Relaxed surfaces of PbSr3Ga8S16 (Fddd)

Miller indices refer to the conventional cell with roughly a = 21.0 Å, b = 20.6 Å, c = 12.3 Å. A slab's termination, or an adsorbate's site, needn't be the most stable one. Unless it was free, the lattice is the bulk crystal's, which may come from another functional.

A (110) slab (32 Ga, 4 Pb, 64 S and 12 Sr atoms), relaxed in r2SCAN with the first 40 atoms held:
112
Lattice="12.2514 0 0 0 14.7034 0 0 0 29.2197" pbc="T T F"
Ga 7.178 1.07 11.997
Ga 5.073 8.421 11.997
Ga 1.512 0.485 12.608
Ga 10.739 7.837 12.608
Sr 4.594 3.972 12.787
Pb 10.72 3.972 12.787
Pb 1.531 11.323 12.787
Sr 7.657 11.323 12.787
Ga 10.739 0.106 12.967
Ga 1.512 7.458 12.967
Ga 7.178 6.874 13.577
Ga 5.073 14.225 13.577
S 9.375 6.549 13.941
S 2.877 13.9 13.941
S 6.137 1.523 13.992
S 12.234 1.522 13.987
S 0.017 8.874 13.987
S 6.114 8.875 13.992
S 2.986 6.263 14.17
S 9.265 13.614 14.17
S 6.203 5.4 15.05
S 6.049 12.751 15.05
S 3.051 2.816 15.26
S 9.206 2.821 15.261
S 12.065 5.177 15.341
S 3.046 10.173 15.261
S 9.2 10.168 15.26
S 0.186 12.529 15.341
Ga 2.01 4.82 15.673
Ga 10.241 12.172 15.673
Ga 7.677 4.221 16.269
Ga 4.575 11.573 16.269
Sr 7.657 0.34 16.433
Sr 4.594 7.692 16.433
Sr 1.531 0.4 16.492
Sr 10.72 7.751 16.492
Ga 10.7 3.87 16.656
Ga 1.551 11.222 16.656
Ga 4.115 3.271 17.252
Ga 8.136 10.623 17.252
S 3.263 2.606 7.908
S 9.453 2.71 7.865
S 6.471 4.976 7.911
S 8.989 9.957 7.908
S 2.799 10.062 7.865
S 5.78 12.328 7.911
S 11.061 6.382 8.022
S 1.19 13.734 8.022
Ga 4.675 4.093 8.832
Ga 7.576 11.445 8.832
Ga 10.688 4.407 8.904
Ga 1.564 11.758 8.904
Sr 11.009 0.316 9.153
Ga 7.823 3.558 9.16
Sr 8.208 7.292 9.181
Sr 1.243 7.667 9.153
Ga 4.429 10.91 9.16
Sr 4.043 14.644 9.181
Ga 2.093 3.139 9.815
Ga 10.158 10.491 9.815
S 12.147 2.991 10.067
S 0.105 10.343 10.067
S 3.182 5.137 10.208
S 9.069 12.489 10.208
S 6.186 2.434 10.297
S 6.065 9.786 10.297
S 9.072 4.858 10.582
S 3.18 12.209 10.582
S 2.975 1.708 11.42
S 9.277 9.059 11.42
S 9.378 1.394 11.623
S 6.159 6.444 11.576
S 12.246 6.418 11.608
S 2.873 8.746 11.623
S 0.005 13.77 11.608
S 6.092 13.796 11.576
S 6.311 2.877 17.564
S 3.098 5.287 17.633
S 5.94 10.228 17.564
S 9.154 12.639 17.633
S 9.166 5.249 17.668
S 3.086 12.601 17.668
S 12.219 2.731 17.839
S 0.033 10.083 17.839
S 3.21 1.8 18.852
S 6.13 6.549 18.888
S 9.041 9.152 18.852
S 6.121 13.901 18.888
S 12.162 6.702 19.045
S 0.089 14.054 19.045
S 9.037 1.5 19.092
S 3.214 8.852 19.092
Ga 11.245 1.374 19.424
Ga 1.007 8.726 19.424
Pb 7.465 3.874 19.965
Pb 4.786 11.226 19.965
Ga 4.75 0.566 20.085
Sr 1.631 4.31 20.06
Ga 7.501 7.918 20.085
Sr 10.621 11.661 20.06
Ga 4.502 7.342 20.432
Ga 7.749 14.694 20.432
Ga 1.524 0.331 20.517
Ga 10.728 7.683 20.517
S 6.312 1.622 21.34
S 0.162 1.913 21.332
S 5.939 8.973 21.34
S 12.089 9.265 21.332
S 8.971 6.736 21.389
S 3.28 14.088 21.389
S 3.481 5.827 21.555
S 8.771 13.178 21.555

A (211) slab (48 Ga, 6 Pb, 96 S and 18 Sr atoms), relaxed in r2SCAN:
168
Lattice="11.9768 0 0 -0.5554 29.7389 0 0 0 25.6595" pbc="T T F"
S 2.907 16.367 7.628
S 3.134 1.647 7.715
S 5.752 13.668 7.747
S 5.391 28.59 7.777
S 8.721 15.981 7.937
S 8.926 1.171 8.046
S -0.131 13.48 7.951
S -0.504 28.436 7.97
S 1.594 10.429 8.287
S 10.633 22.955 8.346
S 1.315 25.367 8.312
S 10.4 8.035 8.351
S 4.423 8.157 8.436
S 7.575 10.482 8.439
S 4.598 23.03 8.39
S 7.322 25.378 8.4
Ga 4.457 0.322 8.77
Ga 4.282 15.113 8.771
Ga 0.822 23.355 8.761
Ga 6.77 23.365 8.753
Ga 2.271 8.485 8.888
Ga 8.282 8.539 8.884
Ga 10.422 14.944 8.897
Ga 10.636 0.122 8.971
Pb 10.926 10.993 9.115
Sr 4.675 11.184 9.102
Ga 7.247 14.642 9.108
Pb 1.723 18.189 9.094
Sr 10.258 25.904 9.089
Sr 4.236 26.081 9.087
Ga 6.887 29.508 9.162
Sr 7.443 18.436 9.302
Sr 1.764 3.455 9.373
Sr 7.64 3.545 9.454
S 10.362 19.218 9.622
S 10.686 4.329 9.725
S 4.435 19.287 9.659
S 7.61 21.522 9.659
S 4.712 4.426 9.764
S 1.441 6.657 9.806
S 7.431 6.686 9.788
S 1.61 21.567 9.786
Ga 11.11 6.599 9.911
Ga 1.001 13.941 9.905
Ga 3.889 21.544 9.902
Ga 9.918 21.473 9.865
Ga 0.657 28.773 9.916
Ga 5.131 6.675 9.964
S 3.173 13.699 10.245
S 5.854 16.075 10.242
S 6.09 1.185 10.341
S -0.091 15.947 10.326
S 2.833 28.593 10.257
S 8.88 13.608 10.398
S 8.555 28.394 10.365
S 0.125 1.05 10.459
S 0.057 12.473 11.454
S -0.262 27.324 11.48
S 3.121 9.9 11.625
S 2.871 24.767 11.619
S 8.865 24.764 11.64
S 9.152 9.879 11.666
S 5.939 12.251 11.698
S 5.632 27.116 11.694
Ga 10.957 19.395 11.825
Ga 8.159 11.918 11.913
Ga 4.93 19.421 11.91
Ga 10.307 4.509 11.996
Ga 4.351 4.558 12.037
Ga 7.832 26.79 11.985
S 1.264 19.136 12.064
S 4.469 21.65 12.142
S 10.449 21.615 12.098
S 4.705 6.819 12.226
S 10.698 6.763 12.17
S 7.217 19.217 12.157
S 2.052 4.324 12.271
S 8.027 4.322 12.304
Ga 1.612 11.324 12.608
Ga 1.349 26.198 12.595
Sr 4.562 14.853 12.749
Sr 7.707 7.356 12.809
Pb 7.364 22.274 12.77
Sr 4.245 29.685 12.787
Sr 1.704 7.356 12.91
Sr 10.536 14.853 12.851
Sr 1.466 22.264 12.872
Pb 10.323 29.674 12.89
Ga 4.654 10.885 13.051
Ga 4.362 25.75 13.065
S 1.561 15.391 13.434
S 4.214 17.886 13.389
S 10.216 17.888 13.356
S 1.797 0.56 13.518
S 11.026 2.993 13.502
S 7.545 15.446 13.489
S 7.794 0.594 13.561
S 5.002 3.074 13.595
Ga 1.915 17.652 13.622
Ga 1.336 2.789 13.75
Ga 10.084 10.292 13.746
Ga 7.936 17.7 13.663
Ga 9.855 25.159 13.674
Ga 7.285 2.814 13.835
S 0.327 9.959 13.961
S 3.146 12.31 14.034
S 9.091 12.331 13.993
S 0.079 24.832 13.965
S 2.84 27.181 14.041
S 8.823 27.185 14.02
S 6.209 9.737 14.206
S 5.972 24.625 14.179
S 6.141 21.16 15.201
S 6.357 6.262 15.333
S 9.363 8.602 15.262
S 0.176 21.025 15.318
S 9.132 23.554 15.295
S 0.412 6.135 15.417
S 3.093 8.51 15.414
S 2.877 23.356 15.403
Ga 1.135 15.534 15.696
Ga 7.133 15.611 15.749
Ga 5.054 23.175 15.743
Ga 2.378 0.665 15.757
Ga 8.325 0.737 15.794
Ga 5.265 8.268 15.755
S 4.656 0.642 15.873
S 10.812 15.524 15.871
S 4.825 15.553 15.854
S 1.554 17.784 15.896
S 7.557 17.881 15.934
S 10.633 0.687 16.001
S 1.831 2.923 16
S 7.88 2.991 16.037
Sr 10.603 18.664 16.205
Sr 4.502 18.754 16.287
Sr 10.8 3.773 16.358
Pb 7.316 11.217 16.544
Ga 10.801 22.44 16.497
Pb 4.543 4.021 16.565
Ga 10.996 7.568 16.551
Sr 1.591 11.026 16.558
Sr 1.474 25.868 16.572
Sr 7.429 26.045 16.571
Ga 7.607 22.088 16.688
Ga 7.821 7.266 16.763
Ga 3.995 13.725 16.772
Ga 9.961 13.671 16.776
Ga 1.984 7.097 16.889
Ga 1.809 21.887 16.889
Ga 4.889 28.593 16.899
Ga 10.918 28.584 16.907
S 10.668 11.727 17.22
S 1.843 14.052 17.224
S 7.843 14.175 17.308
S 4.396 26.582 17.348
S 10.366 26.57 17.26
S 1.113 28.919 17.27
S 7.055 28.994 17.314
S 4.672 11.781 17.372
S 9.316 21.038 17.613
S 9.522 6.229 17.722
S 6.398 8.73 17.709
S 6.215 23.512 17.69
S 0.514 8.541 17.913
S 3.132 20.563 17.945
S 0.32 23.359 17.882
S 3.359 5.842 18.032

A (311) slab (32 Ga, 4 Pb, 64 S and 12 Sr atoms), relaxed in r2SCAN:
112
Lattice="11.9768 0 0 2.5776 18.9642 0 0 0 26.6829" pbc="T T F"
S 4.419 16.861 8.428
S 2.833 7.017 8.516
S 10.354 16.879 8.457
S 8.638 9.062 8.615
Pb 7.177 11.443 8.56
Sr 13.166 12.303 8.639
S 11.844 9.704 8.728
S 4.527 0.24 8.771
Ga 12.85 7.856 8.832
S 10.489 0.249 8.852
S 2.877 3.271 8.913
S 8.835 3.502 8.904
Ga 6.694 8.169 8.926
S 5.112 9.698 8.864
Ga 6.604 17.144 8.872
Ga 12.522 17.164 8.877
S 10.229 12.948 9.011
S 4.108 12.953 8.975
S 5.911 6.132 9.271
S 11.777 5.823 9.516
S 7.357 15.177 9.505
S 13.369 15.216 9.469
Sr 1.454 0.664 9.647
Ga 3.689 15.131 9.645
Ga 9.637 15.105 9.639
Sr 7.446 0.763 9.684
Ga 2.02 5.198 9.66
Ga 7.376 4.696 10.179
Ga 10.272 4.12 10.519
Ga 3.88 3.288 10.961
Sr 10.185 8.19 11.055
S 6.096 3.093 11.245
Sr 4.19 7.984 11.196
Ga 4.653 12.662 11.183
Ga 10.691 12.72 11.241
S 6.979 12.4 11.26
S 11.856 2.769 11.417
S 12.985 12.541 11.521
S 2.908 5.221 11.793
S 8.886 5.408 11.793
S 7.241 8.519 11.933
S 1.252 8.576 11.883
S 4.212 14.81 11.861
S 10.168 14.842 11.884
S 8.589 17.995 11.924
S 2.592 17.988 11.955
S 2.955 1.587 12.21
S 4.027 10.899 12.443
S 9.997 10.92 12.401
S 8.767 1.33 12.453
Ga 7.719 10.685 12.507
Ga 10.978 0.976 12.642
Ga 1.763 10.716 12.568
Sr 7.175 15.308 12.662
Pb 13.113 15.361 12.809
Ga 4.497 0.247 13.155
Ga 10.057 18.717 13.528
Pb 1.441 3.603 13.874
Sr 7.379 3.656 14.021
Ga 3.576 17.988 14.041
Ga 12.792 8.248 14.115
S 10.527 8.066 14.239
Ga 6.835 8.279 14.176
S 5.788 17.634 14.23
S 4.557 8.044 14.282
S 11.6 17.377 14.473
S 11.962 0.976 14.728
S 5.965 0.969 14.759
S 4.386 4.122 14.799
S 10.342 4.154 14.822
S 7.314 10.445 14.75
S 13.302 10.388 14.8
S 5.668 13.556 14.89
S 11.646 13.744 14.89
S 1.569 6.423 15.162
S 2.699 16.195 15.266
Ga 3.864 6.245 15.442
S 7.575 6.564 15.423
S 8.458 15.871 15.438
Ga 9.902 6.302 15.5
Sr 10.364 10.98 15.486
Sr 4.369 10.774 15.628
Ga 10.675 15.676 15.722
Ga 4.283 14.845 16.164
Ga 7.179 14.268 16.504
Ga 10.865 3.833 17.037
Ga 4.917 3.859 17.044
Ga 12.535 13.767 17.023
Sr 7.108 18.201 16.999
Sr 13.1 18.3 17.036
S 1.185 3.748 17.214
S 7.197 3.787 17.178
S 2.777 13.141 17.167
S 8.643 12.832 17.412
S 4.326 6.016 17.672
S 10.447 6.011 17.708
Ga 2.033 1.8 17.806
Ga 7.951 1.821 17.811
S 9.443 9.267 17.819
Ga 7.86 10.796 17.756
S 5.72 15.463 17.779
S 11.677 15.694 17.77
S 4.066 18.715 17.831
Ga 1.705 11.108 17.85
S 10.028 18.724 17.912
Sr 1.388 6.661 18.044
S 2.71 9.261 17.955
Pb 7.378 7.522 18.123
S 5.917 9.902 18.068
S 4.2 2.085 18.225
S 11.722 11.947 18.167
S 10.136 2.103 18.255

A (111) slab (32 Ga, 4 Pb, 64 S and 12 Sr atoms), relaxed in r2SCAN with the first 70 atoms held:
112
Lattice="11.9768 0 0 -3.1331 11.7464 0 0 0 34.8757" pbc="T T F"
Ga 1.489 9.235 11.952
S 1.574 5.048 12.429
S 7.548 5.056 12.412
S 0.005 10.92 12.43
S 5.996 10.914 12.432
Ga 6.986 8.856 12.687
Sr 4.561 5.824 12.807
Sr -1.428 5.861 12.826
Ga 1.155 2.855 12.964
Ga 7.143 2.856 12.964
S 9.197 8.667 13.039
S 4.854 2.734 13.157
S 10.842 2.773 13.177
S 3.031 8.481 13.407
S 6.091 7.894 14.578
S 1.859 1.878 14.864
S 7.848 1.919 14.884
S -0.075 7.711 14.946
Ga 4.15 1.789 15.07
Ga 10.139 1.806 15.079
Sr -1.428 10.518 15.16
Pb 4.561 10.555 15.179
Ga 2.136 7.543 15.309
S 3.141 5.488 15.6
S 9.126 5.486 15.594
S 1.576 11.362 15.599
S 7.545 11.375 15.574
Ga 7.633 7.18 16.052
Ga -1.367 6.877 16.658
S 4.69 2.695 17.111
S 10.698 2.683 17.137
S 3.125 8.569 17.11
S 9.117 8.571 17.116
Ga 4.131 6.515 17.402
Pb 1.705 3.502 17.532
Ga 5.249 0.522 17.64
Ga 11.237 0.505 17.632
Sr 7.694 3.54 17.55
S 1.551 0.392 17.827
S 7.54 0.433 17.847
S 6.341 6.347 17.764
S 0.175 6.163 18.133
S 3.236 5.576 19.304
S 7.401 11.284 19.534
S 1.413 11.323 19.553
S 9.046 5.391 19.671
Ga -0.877 11.201 19.747
Ga 5.111 11.202 19.747
Sr 1.705 8.234 19.903
Sr 7.694 8.196 19.885
Ga -0.72 5.201 20.023
S 0.27 3.143 20.279
S 6.261 3.137 20.281
S -1.282 9.001 20.299
S 4.692 9.01 20.282
Ga 4.777 4.822 20.758
Ga 7.755 4.518 21.364
S 1.837 0.338 21.824
S 7.84 0.33 21.84
S 0.285 6.197 21.844
S 6.271 6.203 21.841
Ga 1.275 4.139 22.099
Sr 4.838 1.144 22.237
Sr 10.827 1.106 22.219
Ga -1.701 9.885 22.375
Ga 4.288 9.884 22.375
S 3.486 3.949 22.451
S 1.998 9.802 22.588
S 7.987 9.763 22.569
S 9.297 3.763 22.818
S -1.31 7.353 7.505
S 4.356 7.397 7.643
Sr 1.558 7.94 8.311
S 1.281 4.982 8.385
S 7.292 5.165 8.396
Pb 7.5 8.736 8.479
Ga -0.883 5.594 8.6
Ga 5.173 5.734 8.68
S 5.906 10.98 8.669
S -2.72 10.462 9.72
S 4.314 4.245 10.134
S 10.256 4.205 10.114
S 2.718 10.145 10.215
Ga 2.014 4.185 10.334
Ga 7.944 4.206 10.293
Sr 10.584 1.024 10.525
Ga 5.016 10.049 10.476
Sr 4.573 1.182 10.694
S 5.972 7.921 10.834
S 1.603 1.987 10.862
S 7.544 1.986 10.867
S 0.006 7.831 10.923
Ga -1.53 9.548 11.307
S 0.466 3.092 24.07
Ga 1.122 8.391 24.068
Ga 7.14 8.406 24.08
S 6.285 3.099 24.279
S 4.986 8.926 24.295
S -1.022 8.961 24.305
Pb -1.455 5.91 24.561
Sr 4.663 5.904 24.57
Ga 8.467 2.85 24.759
S 9.468 0.831 25
S 3.488 0.734 25.056
S 1.8 6.69 25.129
S 7.784 6.707 25.197
Ga 1.92 2.361 25.701
Ga 4.716 2.423 25.653
Ga 10.827 2.173 26.178
S 9.468 3.944 26.493
S 3.449 3.912 26.603
S 0.592 1.59 27.322
